Relaxed crystal structures

ThHf5N8 (P4332), relaxed in r2SCAN:
{"group": "P4_332", "cell": {"a": 9.238}, "sites": [["Th", "4b", 0.625, 0.625, 0.625], ["Hf", "12d", 0.125, 0.3848, 0.8652], ["Hf", "8c", 0.9992, 0.9992, 0.9992], ["N", "8c", 0.3813, 0.3813, 0.3813], ["N", "24e", 0.1065, 0.1349, 0.384]]}

NaHf2N3 (Fddd), relaxed in r2SCAN:
{"group": "Fddd", "origin": 2, "cell": {"a": 6.492, "b": 9.164, "c": 19.329}, "sites": [["Na", "16g", 0.125, 0.125, 0.7074], ["Hf", "16g", 0.125, 0.125, 0.041], ["Hf", "16g", 0.125, 0.125, 0.8727], ["N", "16e", 0.9002, 0.125, 0.125], ["N", "32h", 0.6095, 0.3892, 0.0476]]}

LiHf2N3 (P-3m1), relaxed in r2SCAN:
{"group": "P-3m1", "cell": {"a": 3.214, "c": 7.742}, "sites": [["Li", "1a", 0, 0, 0], ["Hf", "2d", "1/3", "2/3", 0.3159], ["N", "1b", 0, 0, 0.5], ["N", "2d", "1/3", "2/3", 0.8105]]}

CaHf4N6 (P2/m), relaxed in r2SCAN:
{"group": "P2/m", "cell": {"a": 5.577, "b": 3.246, "c": 8.328, "beta": 88.31}, "sites": [["Ca", "1a", 0, 0, 0], ["Hf", "2m", 0.3447, 0, 0.3185], ["Hf", "2n", 0.8351, 0.5, 0.3388], ["N", "1c", 0, 0, 0.5], ["N", "1h", 0.5, 0.5, 0.5], ["N", "2m", 0.3132, 0, 0.7811], ["N", "2n", 0.8306, 0.5, 0.7943]]}

Na2TlHf6N9 (P-31m), relaxed in PBEsol:
{"group": "P-31m", "cell": {"a": 5.605, "c": 8.714}, "sites": [["Tl", "1a", 0, 0, 0], ["Na", "2c", "1/3", "2/3", 0], ["Hf", "6k", 0.3335, 0, 0.3385], ["N", "1b", 0, 0, 0.5], ["N", "2d", "1/3", "2/3", 0.5], ["N", "6k", 0.3367, 0, 0.7719]]}

LaHf6N9 (P-31m), relaxed in PBEsol:
{"group": "P-31m", "cell": {"a": 5.554, "c": 8.576}, "sites": [["La", "1a", 0, 0, 0], ["Hf", "6k", 0.3371, 0, 0.3355], ["N", "1b", 0, 0, 0.5], ["N", "2d", "1/3", "2/3", 0.5], ["N", "6k", 0.3208, 0, 0.779]]}

YHf6N9 (R-3), relaxed in PBEsol:
{"group": "R-3", "cell": {"a": 5.563, "c": 24.42}, "sites": [["Y", "3a", 0, 0, 0], ["Hf", "18f", 0.3437, 0.0021, 0.1089], ["N", "3b", 0, 0, 0.5], ["N", "6c", 0, 0, 0.1686], ["N", "18f", 0.3171, 0.0007, 0.931]]}

CeHf6N9 (R-3), relaxed in PBEsol:
{"group": "R-3", "cell": {"a": 5.55, "c": 24.932}, "sites": [["Ce", "3a", 0, 0, 0], ["Hf", "18f", 0.3432, 0.0016, 0.1107], ["N", "3b", 0, 0, 0.5], ["N", "6c", 0, 0, 0.1683], ["N", "18f", 0.316, 0.0004, 0.9298]]}

CmHf6N9 (R-3), relaxed in r2SCAN:
{"group": "R-3", "cell": {"a": 5.596, "c": 25.115}, "sites": [["Cm", "3a", 0, 0, 0], ["Hf", "18f", 0.3433, 0.0022, 0.11], ["N", "3b", 0, 0, 0.5], ["N", "6c", 0, 0, 0.1687], ["N", "18f", 0.3186, 0.0007, 0.9284]]}

YHf6N9 (R-3), relaxed in r2SCANh:
{"group": "R-3", "cell": {"a": 5.59, "c": 24.562}, "sites": [["Y", "3a", 0, 0, 0], ["Hf", "18f", 0.3441, 0.0024, 0.1087], ["N", "3b", 0, 0, 0.5], ["N", "6c", 0, 0, 0.1689], ["N", "18f", 0.3166, 0.0007, 0.9304]]}
